Relaxed crystal structures

Cs3YBi2 (Ibam), relaxed in r2SCAN+rVV10:
{"group": "Ibam", "cell": {"a": 9.097, "b": 17.225, "c": 7.856}, "sites": [["Y", "4a", 0, 0, 0.25], ["Cs", "4b", 0.5, 0, 0.25], ["Cs", "8j", 0.2703, 0.3189, 0], ["Bi", "8j", 0.1871, 0.0984, 0]]}
